Relaxed structures: Cu5Zn8 with Pt on 4 of 10 Cu sites

The cell and atoms relaxed within their starting symmetry. The learned potential PET-MAD chose the sites of any additives.

The crystal (Cu6Pt4Zn16), relaxed in r2SCAN:
{"group": "I-43m", "cell": {"a": 8.908}, "sites": [["Cu", "12e", 0, 0, 0.3581], ["Pt", "8c", 0.1729, 0.1729, 0.1729], ["Zn", "8c", 0.1135, 0.1135, 0.8865], ["Zn", "24g", 0.0318, 0.3187, 0.6813]]}
